Relaxed structures from a DFT study of an O vacancy near the interface of amorphous SiO2 on amorphous InGaZnO4 (model 2)

They can include metastable forms and reference structures, such as a clean host or a free molecule. Learned potentials proposed many of the starting structures, and made any amorphous part.

A periodic cell (Ga40In40O299Si70Zn40, charge +2), relaxed in HSE06:
489
Lattice="11 11 0 -11 11 0 0 0 26.7144" pbc="T T T"
In -0.031 20.069 0.043
In -2.652 5.713 0.08
In -0.066 9 0.12
O -7.506 9.077 0.102
O -4.083 12.431 0.116
O 6.933 12.409 0.145
In -2.66 16.751 0.081
O 3.478 9.047 0.237
Zn -2.026 12.127 0.197
Zn 8.999 12.158 0.225
O -3.742 3.893 0.523
O -3.805 14.933 0.525
Zn -0.314 3.52 0.64
O 6.591 6.898 0.642
Zn -0.306 14.513 0.678
O -4.303 6.869 0.751
O -4.193 9.454 0.891
O 6.792 9.472 0.899
Zn -5.144 11.117 0.933
O 9.731 10.545 0.97
O -1.276 10.552 0.971
Ga -8.483 10.545 1.095
Zn 5.888 11.158 1.076
Ga 2.518 10.517 1.19
Zn 2.641 18.598 1.223
O -1.304 18.814 1.229
Zn 2.616 7.541 1.286
O -1.286 7.838 1.375
Zn 2.315 2.587 1.744
O 3.936 6.234 1.716
O -1.536 13.373 1.693
O 3.947 17.304 1.721
O -1.513 2.385 1.755
O 1.378 9.191 1.843
O -6.79 11.019 1.79
O 1.426 20.196 1.798
O 4.203 11.047 1.853
Zn 2.329 13.568 1.889
O 0.961 4.079 2.044
O -1.964 16.327 2.042
O -1.962 5.32 2.078
O -9.388 11.871 2.136
O 0.97 15.054 2.078
In 8.483 9.226 2.243
O 1.592 11.867 2.162
In -2.54 9.242 2.295
Zn -0.328 17.593 2.338
Zn -0.456 0.745 2.443
Zn -0.316 6.544 2.386
Zn -0.484 11.749 2.457
In -3.107 3.425 2.611
In 5.711 6.643 2.564
In -5.282 6.66 2.611
In -3.122 14.42 2.573
O 1.466 17.86 2.913
O 1.48 6.843 2.954
O -7.501 14.35 2.981
O 3.559 14.406 2.998
In 2.84 5.266 3.236
In 2.842 16.31 3.22
O 7.452 7.633 3.405
O -4.412 13.023 3.379
O 6.588 13.001 3.369
O -3.554 7.642 3.466
Ga -6.454 10.276 3.475
Ga 4.531 10.272 3.529
O -2.087 10.831 3.531
O 8.918 10.802 3.52
O -4.263 16.073 3.625
Ga 1.624 19.61 3.634
O -4.259 5.071 3.653
Ga 1.593 8.599 3.671
O -7.484 8.774 3.722
O 3.489 8.776 3.728
Ga -2.53 5.982 3.827
O -4.653 10.201 3.759
O 6.339 10.199 3.756
Ga -2.531 16.97 3.805
In 0.076 3.629 3.858
In 0.08 14.651 3.903
Zn -6.208 13.413 4.026
Zn 4.808 13.413 4.065
O 0.144 1.649 4.222
O 0.119 12.66 4.223
Zn -9.099 11.841 4.278
O -1.863 4.054 4.386
O 4.433 6.284 4.416
O -0.946 6.701 4.424
Ga -3.669 11.68 4.436
Ga 7.351 11.662 4.428
Zn 1.873 11.842 4.367
O -1.879 15.056 4.357
O 4.434 17.281 4.431
O -0.946 17.702 4.382
O -7.153 11.635 4.504
O 3.837 11.643 4.547
O 0.89 10.027 4.648
O 0.904 21.026 4.612
O 1.539 4.664 5.09
Zn -4.131 8.693 5.131
Zn 6.882 8.674 5.098
Zn 10.074 11.103 5.143
O 1.546 15.693 5.093
Zn -0.947 11.095 5.166
Ga -5.28 16.161 5.322
Ga 5.724 16.159 5.347
Ga -7.299 7.739 5.467
Ga 3.695 7.728 5.461
O 1.77 18.799 5.527
O 1.765 7.794 5.551
O 8.615 12.346 5.636
O -2.398 12.351 5.646
O -6.45 14.679 5.588
O 4.557 14.676 5.622
O 5.019 9.021 5.949
O -5.981 9.025 5.971
In 0.227 6.368 6.133
O -4.373 6.728 6.149
O 6.634 6.737 6.114
O -2.688 9.573 6.099
O 8.3 9.566 6.086
In 0.222 17.393 6.115
Ga 2.761 3.641 6.151
O -4.845 11.974 6.241
O 6.168 11.973 6.247
Ga 2.76 14.661 6.157
O -8.665 12.834 6.274
O 2.286 12.866 6.251
In -1.996 3.247 6.4
O -3.959 4.23 6.412
In -2.016 14.253 6.39
O -3.973 15.237 6.399
Ga 1.078 9.508 6.495
In -6.704 11.08 6.523
In 4.331 11.052 6.546
Ga 1.084 20.51 6.463
O -0.018 11.002 6.938
O 10.99 10.998 6.919
O 3.945 6.702 7.036
O 3.934 17.702 7.037
O -1.462 5.319 7.096
O -1.469 16.331 7.059
Ga -3.273 5.798 7.335
O -8.311 9.889 7.263
O 2.693 9.894 7.272
Zn -3.157 11.398 7.296
Zn 7.858 11.398 7.289
Zn -4.862 13.703 7.274
Zn 6.15 13.701 7.286
Ga -3.278 16.806 7.313
Ga 0.875 1.516 7.417
O -0.142 3.037 7.377
Ga 0.853 12.531 7.42
O -0.167 14.048 7.372
O -0.144 19.345 7.428
Zn -5.464 7.747 7.502
Zn 5.546 7.755 7.486
O -0.143 8.343 7.453
Ga -1.967 8.843 7.585
Ga -1.968 19.845 7.57
O 2.803 4.142 7.903
O 2.792 15.145 7.913
O -2.971 13.287 8.128
O 8.045 13.28 8.136
O 1.041 6.111 8.175
O 1.033 17.118 8.162
O -2.801 18.401 8.334
Ga 2.947 5.978 8.374
O -2.795 7.399 8.354
Ga 2.941 16.983 8.379
Zn -0.076 4.539 8.613
O -6.602 11.625 8.59
O 4.397 11.632 8.597
Zn -0.085 15.553 8.596
O -2.643 10.127 8.784
O 8.364 10.125 8.776
Zn -7.687 13.537 8.898
Zn 3.315 13.537 8.896
O 5.417 8.77 9.038
O -5.612 14.081 9.008
O 5.395 14.083 9.016
O -3.822 5.261 9.076
O -5.589 8.748 9.061
O -9.368 12.491 9.094
O 1.631 12.496 9.084
O -3.833 16.269 9.056
Ga 0.639 7.825 9.24
In -7.463 9.71 9.172
In 3.533 9.711 9.182
Ga 0.637 18.832 9.225
O 2.546 18.745 9.543
O 2.549 7.748 9.552
Ga -2.4 2.705 9.818
O 4.152 5.774 9.814
Ga -2.309 6.191 9.832
Ga -2.403 13.705 9.805
O 4.156 16.774 9.815
Ga -2.32 17.198 9.814
Ga -5.364 15.667 9.915
Ga 5.64 15.668 9.929
O 0.486 9.58 10.046
Zn -1.183 10.577 10.022
Zn 9.815 10.581 10.021
O 0.484 20.581 10.042
O -1.512 4.394 10.138
O -1.52 15.401 10.117
O -1.048 1.514 10.192
O -0.697 7.084 10.246
O -1.05 12.514 10.176
O -0.707 18.094 10.223
In -3.979 8.968 10.298
In 7.014 8.979 10.295
In -5.721 12.356 10.401
In 5.282 12.365 10.408
Ga 0.676 12.997 10.545
Ga 0.679 1.999 10.555
O 1.046 3.791 10.924
O -7.292 13.647 10.872
O 3.701 13.645 10.866
O 1.041 14.79 10.912
Ga 3.674 7.076 11.147
O -7.536 10.567 11.051
O 3.461 10.564 11.058
O -3.648 13.159 11.091
O 7.352 13.164 11.104
Ga 3.679 18.077 11.143
O -3.144 7.144 11.189
O -3.147 18.152 11.174
O -4.913 10.647 11.285
O 6.082 10.653 11.289
O -2.289 9.738 11.52
O 8.703 9.748 11.519
Ga 2.745 3.893 11.712
In -9.45 10.114 11.741
In 1.549 10.105 11.748
Ga 2.739 14.895 11.699
O -5.075 15.763 11.74
O 5.925 15.761 11.756
Zn -0.419 4.676 11.937
O -5.726 7.867 11.879
O 5.276 7.873 11.869
Zn -0.427 15.679 11.91
O 0.916 1.102 12.131
O 0.907 12.092 12.116
In -1.361 18.961 12.234
O 2.993 5.672 12.261
In -1.364 7.952 12.257
O 2.685 8.256 12.287
O 2.986 16.672 12.253
O 2.681 19.259 12.273
In -3.373 11.405 12.418
In 7.617 11.408 12.431
In -6.626 9.644 12.736
In 4.374 9.645 12.743
Zn -4.093 14.392 12.661
Zn 6.922 14.397 12.68
In -4.33 6.433 12.777
O -0.247 17.318 12.825
In -4.326 17.433 12.762
O -0.242 6.316 12.852
Zn 1.44 7.061 13.201
Zn 1.442 18.044 13.169
O 0.301 9.054 13.313
O 0.285 20.071 13.292
O 2.624 3.427 13.491
O -4.782 12.817 13.481
O 6.205 12.83 13.495
O 2.624 14.415 13.474
O -0.654 3.435 13.642
O -2.921 4.706 13.587
O -0.665 14.423 13.594
O -2.93 15.703 13.559
O -2.849 7.569 13.847
O -8.571 10.479 13.797
O 2.434 10.488 13.794
O -2.839 18.574 13.835
In 0.982 2.112 13.918
O -2.078 11.603 13.896
O 8.909 11.636 13.909
In 0.97 13.105 13.896
O -5.424 10.463 14.163
O 5.583 10.47 14.163
In 3.474 5.118 14.278
In 3.471 16.098 14.271
O -5.727 6.239 14.421
O 5.292 6.245 14.416
Si 1.137 9.857 14.486
Si 1.121 20.856 14.474
Si -1.819 4.062 14.609
Si -1.825 15.045 14.566
Si -5.369 11.968 14.736
Si 5.621 11.973 14.746
O -10.844 11.067 15.003
O 0.161 11.061 15.001
O 2.191 6.528 15.115
O 2.17 17.508 15.079
Si -1.473 10.904 15.176
Si 9.522 10.929 15.179
O 4.178 12.538 15.23
O -6.807 12.551 15.21
Si -2.84 8.062 15.386
O -1.942 9.389 15.417
O 9.049 9.415 15.411
Si -2.817 19.069 15.37
O -2.668 2.989 15.488
O -2.659 13.97 15.45
O -6.984 8.249 15.629
O 4.051 8.262 15.618
Si -5.704 7.262 15.71
Si 5.319 7.263 15.707
O 1.66 13.452 15.745
O -1.119 15.965 15.726
O 1.419 19.914 15.748
O 1.687 2.436 15.772
O -1.122 4.975 15.781
O -4.41 8.183 15.798
O 6.622 8.172 15.813
O 1.455 8.936 15.768
O -4.394 12.101 16.037
O 6.599 12.103 16.047
Si 2.511 18.776 16.04
O 3.915 4.007 16.149
Si 2.55 7.803 16.066
Si -7.777 13.428 16.123
Si 3.189 13.414 16.128
O 3.898 14.988 16.162
O -2.255 7.116 16.541
O -1.818 11.708 16.525
O 9.179 11.723 16.541
Si -3.007 12.791 16.489
Si 7.98 12.802 16.51
O -2.183 18.142 16.518
O -5.904 6.244 16.956
O 5.117 6.249 16.955
Si -1.58 5.781 17.108
Si -1.564 16.766 17.052
Si 4.713 4.759 17.405
Si 4.688 15.757 17.41
O 2.524 18.521 17.624
O 2.606 7.593 17.654
O 3.202 12.939 17.666
O -7.706 12.983 17.672
O -5 14.919 17.791
O 5.978 14.931 17.821
O -2.626 4.954 18.027
O -3.032 13.345 18.007
O 7.928 13.335 18.038
O -2.63 15.974 17.971
O -0.391 6.21 18.125
O -0.359 17.148 18.078
O -10.134 11.821 18.334
O 0.744 11.814 18.38
Si -3.582 3.771 18.54
Si -3.557 14.772 18.506
O 3.737 4.828 18.665
O 3.695 15.832 18.657
Si -8.868 12.811 18.758
Si 2.031 12.778 18.75
O -1.049 20.847 19.101
O 1.481 3.205 19.241
Si 2.636 7.937 19.226
O -1.169 9.81 19.225
O 1.429 14.204 19.22
Si 2.576 18.923 19.179
Si -0.066 0.129 19.441
O -8.09 9.473 19.451
Si -0.157 11.063 19.509
O 3.099 9.451 19.579
Si -0.105 17.508 19.629
Si -0.095 6.571 19.679
O 1.178 7.556 19.782
O 1.142 18.506 19.789
O 3.71 7.051 20.015
O -8.078 12.082 19.97
O 2.869 12.091 19.968
O 3.68 18.079 19.979
Si 3.884 5.466 20.149
O -3.648 14.788 20.112
Si 3.832 16.49 20.131
O -1.06 1.22 20.164
O -3.7 3.763 20.152
O -1.322 18.439 20.253
Si -1.706 19.982 20.297
O -1.285 7.434 20.385
O -1.013 12.131 20.397
O 0.197 5.17 20.465
O 0.953 10.46 20.536
Si -8.46 10.623 20.531
Si 2.536 10.624 20.529
O 0.122 16.131 20.467
Si 1.342 4.032 20.626
Si -1.695 8.986 20.568
O -10.088 10.6 20.631
Si 1.302 15.016 20.603
O 7.695 9.106 20.728
O -5.662 16.288 20.755
O 5.265 16.266 20.764
O 2.731 4.761 21.022
O -3.273 9.094 20.963
O 2.658 15.801 20.996
Si -4.473 15.402 21.358
Si 6.461 15.403 21.382
Si 9.432 11.849 21.626
O 9.618 10.057 21.697
O 1.111 13.864 21.743
O 1.065 2.906 21.756
O -1.102 9.904 21.822
Si -1.468 11.514 21.832
O 7.822 11.635 21.847
O -7.813 10.454 21.967
O -3.076 11.548 22.011
Si 7.908 10.023 22.06
O 3.031 10.594 22.065
Si -3.703 10.037 22.243
O -5.155 14.239 22.236
O -3.54 16.369 22.223
O -3.641 5.385 22.253
O -5.3 9.988 22.279
O 5.781 14.221 22.265
O -0.911 1.644 22.819
Si -6.589 10.629 22.994
O -0.645 12.315 22.985
Si 0.662 13.229 23.124
Si 0.541 2.346 23.16
O -2.117 18.315 23.346
O -1.378 4.94 23.412
O -2.19 7.342 23.379
O -6.203 12.139 23.378
O -1.282 15.867 23.396
Si -2.745 5.819 23.523
Si 3.265 11.244 23.494
O 4.511 12.251 23.474
Si -2.642 16.767 23.496
O 7.739 9.578 23.558
Si -5.737 13.656 23.606
O -3.143 9.669 23.721
Si 5.189 13.725 23.66
O -9.644 12.235 24.009
O 1.802 12.176 23.971
O 0.543 3.541 24.214
O -7.079 14.412 24.16
O 0.629 14.376 24.225
O 3.934 14.589 24.249
O 0.903 6.068 24.287
O -7.061 9.892 24.333
O 0.984 16.921 24.287
Si -2.126 8.598 24.399
Si -2.188 19.566 24.369
Si -0.22 4.921 24.512
O 3.546 10.087 24.531
Si -0.146 15.785 24.52
O -4.584 13.832 24.738
O 3.156 7.454 24.806
O 6.38 13.757 24.756
O 3.209 18.357 24.778
O -0.811 20.195 24.818
O -3.469 5.564 24.91
O -0.695 9.111 24.871
O -3.363 16.561 24.889
Si 2.027 6.433 25.391
O 5.482 8.55 25.423
Si -6.994 8.657 25.357
Si 3.876 8.769 25.429
Si 2.047 17.416 25.401
O -5.423 8.29 25.471
Si 1.179 1.311 25.645
Si 3.43 3.571 25.692
O 8.021 8.149 25.711
O -2.843 8.107 25.797
Si 1.292 12.326 25.771
Si 3.478 14.65 25.801
O 2.755 5.026 25.877
O -0.779 4.917 26.047
O -0.747 15.824 26.029
O 2.737 16.049 26.046
O -0.251 1.865 26.147
O -0.178 12.82 26.098
O 2.338 2.421 26.222
O -9.491 10.85 26.244
O 1.609 10.861 26.279
O 2.418 13.439 26.261
Si -4.681 13.9 26.361
Si 6.351 13.874 26.386
Si 6.632 8.283 26.518
O 1.265 18.235 26.543
O 1.278 7.174 26.61
Si -4.262 8.21 26.558
O -6.281 14.202 26.642
O 4.77 14.235 26.707

A periodic cell (Ga40In40O299Si70Zn40, charge +1, net moment 1 μB), relaxed in HSE06:
489
Lattice="11 11 0 -11 11 0 0 0 26.7144" pbc="T T T"
O 4.77 14.231 -0.002
In -2.651 5.708 0.074
In -0.052 8.992 0.127
O -7.483 9.063 0.115
O -4.059 12.445 0.135
O 6.941 12.415 0.146
In -2.62 16.801 0.068
O 3.473 9.043 0.233
Zn -2.008 12.132 0.198
Zn 9.013 12.145 0.207
O -3.748 3.899 0.527
O -3.777 14.953 0.526
Zn -0.306 3.507 0.632
O 6.618 6.919 0.628
Zn -0.299 14.523 0.666
O -4.292 6.879 0.753
O -4.18 9.463 0.89
O 6.804 9.479 0.88
Zn -5.135 11.126 0.926
O 9.744 10.537 0.971
O -1.263 10.552 0.972
Zn 5.885 11.149 1.041
Ga -8.475 10.533 1.096
Ga 2.524 10.515 1.187
Zn 2.64 18.591 1.216
O -1.305 18.797 1.2
Zn 2.626 7.535 1.28
O -1.271 7.842 1.39
Zn 2.322 2.584 1.723
O 3.95 6.231 1.712
O -1.514 13.378 1.7
O 3.952 17.3 1.722
O -1.513 2.378 1.752
O 1.385 9.189 1.843
O -6.779 11.018 1.786
O 4.21 11.046 1.844
O 1.428 20.187 1.796
Zn 2.34 13.566 1.873
O 0.966 4.078 2.039
O -1.945 16.331 2.043
O -1.958 5.323 2.077
O -9.375 11.865 2.142
O 0.984 15.053 2.071
In 8.491 9.223 2.218
O 1.605 11.863 2.172
In -2.529 9.245 2.295
Zn -0.318 17.599 2.326
Zn -0.444 0.741 2.429
Zn -0.301 6.531 2.378
In 5.732 6.646 2.539
Zn -0.472 11.749 2.456
In -3.101 3.424 2.605
In -5.277 6.662 2.608
In -3.111 14.43 2.558
O 1.472 17.855 2.915
O 1.491 6.84 2.954
O -7.505 14.342 2.979
O 3.56 14.398 3.003
In 2.854 5.263 3.231
In 2.847 16.304 3.216
O 7.463 7.637 3.396
O -4.4 13.034 3.38
O 6.596 13.007 3.376
O -3.549 7.646 3.467
Ga -6.445 10.278 3.47
Ga 4.536 10.276 3.522
O -2.079 10.835 3.533
O 8.923 10.793 3.514
O -4.253 16.08 3.617
Ga 1.631 19.61 3.627
O -4.253 5.075 3.652
Ga 1.599 8.597 3.669
O -7.476 8.777 3.723
O 3.493 8.78 3.728
In 0.082 3.625 3.85
Ga -2.523 5.985 3.821
O -4.645 10.206 3.763
O 6.341 10.198 3.758
Ga -2.518 16.975 3.798
In 0.083 14.649 3.888
Zn -6.201 13.415 4.018
Zn 4.815 13.412 4.068
O 0.15 1.646 4.219
O 0.126 12.661 4.229
Zn -9.09 11.84 4.262
O -1.855 4.053 4.383
O 4.442 6.287 4.41
O -0.938 6.7 4.423
Ga -3.66 11.687 4.433
Ga 7.364 11.656 4.413
Zn 1.881 11.842 4.359
O -1.87 15.06 4.359
O 4.438 17.281 4.43
O -0.94 17.713 4.384
O -7.144 11.636 4.501
O 3.843 11.642 4.546
O 0.895 10.025 4.647
O 0.912 21.025 4.609
O 1.544 4.663 5.088
Zn -4.125 8.696 5.132
Zn 6.887 8.674 5.089
Zn 10.081 11.102 5.133
O 1.547 15.69 5.092
Zn -0.939 11.098 5.167
Ga -5.271 16.164 5.311
Ga 5.73 16.161 5.343
Ga -7.293 7.741 5.465
Ga 3.702 7.727 5.457
O 1.777 18.8 5.527
O 1.77 7.793 5.552
O 8.618 12.341 5.631
O -6.444 14.683 5.578
O 4.562 14.678 5.623
O -2.392 12.351 5.65
O 5.023 9.021 5.95
O -5.975 9.027 5.974
Ga 2.769 3.642 6.145
In 0.235 6.364 6.129
O -4.369 6.729 6.148
O 6.639 6.74 6.109
O -2.684 9.575 6.104
O 8.3 9.567 6.084
In 0.228 17.391 6.11
O -4.842 11.978 6.244
Ga 2.763 14.662 6.157
O 6.167 11.976 6.254
O -8.655 12.835 6.271
O 2.295 12.865 6.257
In -1.992 3.244 6.393
O -3.954 4.231 6.408
In -2.01 14.255 6.388
O -3.968 15.239 6.394
Ga 1.083 9.507 6.494
In -6.7 11.084 6.521
In 4.333 11.052 6.547
Ga 1.089 20.509 6.458
O -0.013 11.002 6.938
O 10.994 10.997 6.913
O 3.948 6.705 7.037
O 3.937 17.706 7.037
O -1.457 5.317 7.093
O -1.466 16.331 7.06
Ga -3.267 5.797 7.331
O -8.307 9.893 7.262
O 2.696 9.895 7.277
Zn -3.155 11.398 7.298
Zn 7.855 11.397 7.282
Zn -4.856 13.707 7.273
Zn 6.151 13.704 7.283
Ga -3.275 16.809 7.309
Ga 0.879 1.515 7.407
O -0.139 3.036 7.372
Ga 0.858 12.531 7.42
O -0.164 14.047 7.377
O -0.141 19.345 7.424
Zn -5.459 7.748 7.502
Zn 5.551 7.757 7.483
O -0.138 8.346 7.457
Ga -1.962 8.845 7.59
Ga -1.965 19.846 7.566
O 2.81 4.143 7.897
O 2.796 15.147 7.913
O -2.968 13.288 8.132
O 8.047 13.282 8.13
O 1.044 6.11 8.175
O 1.033 17.117 8.16
O -2.8 18.403 8.33
Ga 2.95 5.978 8.372
O -2.789 7.397 8.35
Ga 2.941 16.987 8.378
Zn -0.076 4.538 8.609
O -6.597 11.627 8.591
O 4.397 11.631 8.602
Zn -0.089 15.555 8.598
O -2.644 10.126 8.79
O 8.366 10.127 8.771
Zn -7.684 13.536 8.892
Zn 3.316 13.537 8.893
O 5.418 8.767 9.039
O -5.607 14.085 9.006
O 5.396 14.085 9.014
O -3.823 5.263 9.072
O -5.588 8.748 9.062
O -9.365 12.49 9.085
O 1.632 12.496 9.086
O -3.835 16.275 9.05
Ga 0.639 7.828 9.243
In -7.461 9.712 9.171
In 3.536 9.712 9.188
Ga 0.636 18.832 9.221
O 2.545 18.745 9.539
O 2.547 7.751 9.557
Ga -2.401 2.707 9.813
O 4.147 5.772 9.819
Ga -2.31 6.193 9.83
Ga -2.406 13.704 9.812
O 4.159 16.779 9.813
Ga -2.323 17.2 9.814
Ga -5.363 15.671 9.915
Ga 5.641 15.67 9.926
Zn -1.193 10.579 10.039
Zn 9.815 10.583 10.018
O 0.482 20.582 10.031
O -1.513 4.396 10.133
O 0.477 9.579 10.06
O -1.525 15.402 10.122
O -1.047 1.516 10.183
O -0.698 7.084 10.246
O -1.051 12.516 10.178
O -0.71 18.095 10.22
In -3.986 8.971 10.309
In 7.018 8.982 10.29
In -5.718 12.365 10.401
In 5.284 12.369 10.409
Ga 0.68 2 10.545
Ga 0.676 12.996 10.547
O 1.044 3.793 10.915
O -7.295 13.65 10.865
O 3.7 13.646 10.864
O 1.037 14.789 10.915
O -7.541 10.561 11.051
O 3.458 10.56 11.067
O -3.649 13.159 11.101
O 7.351 13.166 11.1
Ga 3.68 18.077 11.145
O -3.146 7.144 11.188
Ga 3.666 7.074 11.155
O -3.155 18.154 11.17
O -4.923 10.652 11.288
O 6.083 10.654 11.285
O -2.301 9.74 11.532
O 8.704 9.749 11.514
Ga 2.743 3.896 11.707
In -9.455 10.108 11.734
Ga 2.737 14.895 11.7
O -5.066 15.763 11.737
In 1.545 10.104 11.758
O 5.924 15.761 11.752
Zn -0.421 4.679 11.931
O -5.726 7.874 11.883
O 5.267 7.871 11.876
Zn -0.434 15.675 11.918
O 0.916 1.099 12.117
O 0.903 12.093 12.121
In -1.368 18.959 12.236
O 2.99 5.671 12.268
In -1.367 7.955 12.259
O 2.678 8.255 12.295
O 2.989 16.669 12.253
O 2.677 19.254 12.27
In -3.401 11.401 12.445
In 7.616 11.408 12.429
In -6.638 9.646 12.747
Zn -4.081 14.4 12.673
Zn 6.919 14.398 12.68
O -0.244 6.318 12.849
In -4.33 6.432 12.779
In 4.369 9.64 12.752
O -0.25 17.32 12.823
In -4.334 17.435 12.766
Zn 1.436 7.059 13.216
Zn 1.44 18.042 13.172
O 0.294 9.054 13.325
O 0.285 20.068 13.282
O 2.614 3.42 13.479
O -4.801 12.838 13.493
O 6.196 12.828 13.487
O 2.623 14.413 13.473
O -0.666 3.446 13.628
O -2.929 4.716 13.579
O -0.659 14.44 13.614
O -2.922 15.715 13.569
O -2.852 7.574 13.848
O -8.569 10.47 13.789
O 2.426 10.487 13.804
O -2.852 18.579 13.824
In 0.96 2.111 13.902
O -2.079 11.606 13.899
O 8.936 11.668 13.877
In 0.966 13.108 13.9
O -5.422 10.482 14.157
O 5.583 10.47 14.163
In 3.458 5.099 14.293
In 3.469 16.094 14.275
O -5.728 6.236 14.419
O 5.28 6.222 14.419
Si 1.13 9.855 14.499
Si 1.12 20.85 14.468
Si -1.827 4.07 14.603
Si -1.821 15.063 14.589
Si -5.387 11.984 14.748
Si 5.62 11.974 14.745
O -10.843 11.065 14.985
O 0.152 11.058 15.015
O 2.18 6.522 15.124
O 2.165 17.504 15.073
Si -1.483 10.91 15.185
Si 9.52 10.946 15.157
O -6.832 12.546 15.225
O 4.175 12.535 15.229
Si -2.847 8.064 15.389
O -1.957 9.397 15.423
O 9.012 9.442 15.362
O -2.664 13.973 15.445
Si -2.825 19.078 15.361
O -2.681 3 15.477
O -6.991 8.244 15.619
O 4.047 8.245 15.619
O 1.652 2.443 15.749
Si 5.311 7.237 15.714
Si -5.711 7.259 15.71
O 1.66 13.451 15.745
O 1.414 19.906 15.737
O -1.127 4.982 15.772
O 6.614 8.143 15.813
O -4.418 8.183 15.795
O 1.455 8.931 15.777
O -1.125 15.97 15.763
O -4.407 12.12 16.044
O 6.602 12.109 16.038
Si 2.505 18.77 16.041
Si 2.548 7.794 16.078
Si -7.821 13.412 16.137
Si 3.19 13.413 16.13
O 3.878 3.991 16.167
O 3.899 14.985 16.159
O -2.257 7.119 16.539
O -1.833 11.716 16.531
O 9.184 11.74 16.512
Si -3.016 12.808 16.496
Si 7.982 12.809 16.506
O -2.151 18.172 16.495
O -5.908 6.241 16.954
O 5.094 6.223 16.958
Si -1.581 5.782 17.106
Si -1.582 16.795 17.08
Si 4.675 4.739 17.426
Si 4.693 15.751 17.411
O 2.52 18.509 17.619
O 2.611 7.587 17.666
O 3.201 12.941 17.667
O -7.785 12.953 17.673
O -5.045 14.889 17.816
O 5.987 14.927 17.805
O -2.71 16.015 17.934
O -2.628 4.957 18.021
O 7.937 13.339 18.03
O -3.031 13.374 18.007
O -0.391 6.21 18.12
O -0.422 17.163 18.149
O -10.193 11.783 18.411
O 0.743 11.82 18.37
Si -3.577 3.769 18.54
Si -3.584 14.794 18.507
O 3.698 4.817 18.681
O 3.703 15.814 18.658
Si -8.928 12.772 18.789
Si 2.03 12.781 18.754
Si 2.633 7.921 19.242
O -1.178 9.817 19.219
O 1.429 14.204 19.226
Si 2.577 18.921 19.177
O -1.061 20.78 19.214
O 1.448 3.183 19.262
O -8.022 9.459 19.428
Si -0.154 11.063 19.498
O 3.11 9.431 19.594
Si 10.905 11.059 19.556
Si -0.102 6.562 19.68
Si -0.139 17.548 19.701
O 1.166 7.554 19.78
O 1.152 18.504 19.792
O 3.681 7.018 20.046
O -8.06 12.077 19.971
O 2.87 12.08 19.961
O 3.686 18.066 19.965
O -3.704 3.775 20.146
O -3.647 14.816 20.113
Si 3.836 16.483 20.13
Si 3.843 5.43 20.178
O -1.045 1.134 20.326
O -1.291 7.435 20.377
O -0.999 12.135 20.394
O -1.31 18.44 20.396
O 0.174 5.165 20.468
O 0.957 10.443 20.509
Si -8.41 10.603 20.517
Si 2.539 10.614 20.526
O 0.131 16.138 20.494
Si -1.705 20.01 20.529
Si -1.689 8.988 20.565
Si 1.303 15.026 20.608
Si 1.291 3.996 20.651
O -10.007 10.534 20.651
O 7.684 9.113 20.799
O -5.702 16.248 20.781
O 5.27 16.269 20.764
O 2.69 4.722 21.046
O -3.26 9.095 20.979
O 2.672 15.788 21
Si -4.474 15.406 21.371
Si 6.463 15.401 21.381
O 1.123 13.862 21.744
O 0.984 2.888 21.782
O -1.085 9.907 21.815
O 9.801 9.973 21.787
Si -1.453 11.517 21.828
Si 9.411 11.592 21.762
O -7.737 10.44 21.945
O 7.79 11.583 21.852
O -3.06 11.552 22.009
Si 7.174 10.061 22.067
O 3.001 10.601 22.071
O -5.12 14.215 22.244
O -3.557 16.38 22.239
O -3.646 5.388 22.256
O -5.26 9.962 22.336
Si -3.671 10.038 22.265
O 5.772 14.226 22.264
O -0.943 1.508 22.919
Si -6.561 10.621 23.01
O -0.634 12.313 22.985
Si 0.668 13.236 23.124
Si 0.467 2.274 23.172
O -2.111 18.333 23.341
O -1.383 4.954 23.413
O -2.2 7.351 23.377
O -6.165 12.126 23.407
O -1.283 15.883 23.393
Si -2.75 5.825 23.522
O 7.724 9.629 23.544
Si 3.269 11.24 23.495
O 4.505 12.254 23.486
Si -2.638 16.802 23.495
Si -5.705 13.646 23.615
O -3.084 9.699 23.742
Si 5.191 13.726 23.659
O -9.611 12.232 24.019
O 1.802 12.182 23.983
O 0.481 3.485 24.228
O -7.046 14.406 24.169
O 0.625 14.382 24.224
O 0.916 6.019 24.294
O -7.063 9.895 24.347
O 3.935 14.591 24.253
O 1.004 16.92 24.274
Si -2.203 19.647 24.289
Si -2.099 8.595 24.406
Si -0.227 4.888 24.511
O 3.536 10.081 24.533
Si -0.143 15.799 24.508
O -4.552 13.832 24.748
O 3.15 7.443 24.809
O 6.378 13.767 24.758
O 3.232 18.35 24.785
O -0.814 20.23 24.801
O -3.476 5.577 24.91
O -0.657 9.078 24.875
O -3.349 16.568 24.893
Si 2.032 6.41 25.396
O 5.478 8.547 25.418
Si -6.979 8.655 25.362
Si 3.875 8.76 25.424
Si 2.057 17.415 25.394
O -5.402 8.302 25.466
Si 1.207 1.299 25.644
Si 3.458 3.562 25.697
O 8.042 8.179 25.672
O -2.821 8.114 25.807
Si 1.296 12.329 25.765
Si 3.482 14.651 25.803
O 2.776 5.013 25.886
O -0.725 15.84 26.026
O -0.787 4.907 26.051
O -0.175 12.822 26.097
O 2.742 16.05 26.052
O -0.215 1.843 26.184
O 2.368 2.411 26.234
O -9.465 10.838 26.246
O 1.611 10.867 26.286
O 2.418 13.442 26.27
Si -4.652 13.915 26.367
Si 6.352 13.876 26.386
Si 6.661 8.296 26.48
O 1.273 18.236 26.533
O 1.281 7.149 26.617
Si -4.246 8.217 26.558
O -6.254 14.205 26.652
In -0.042 20.065 26.71
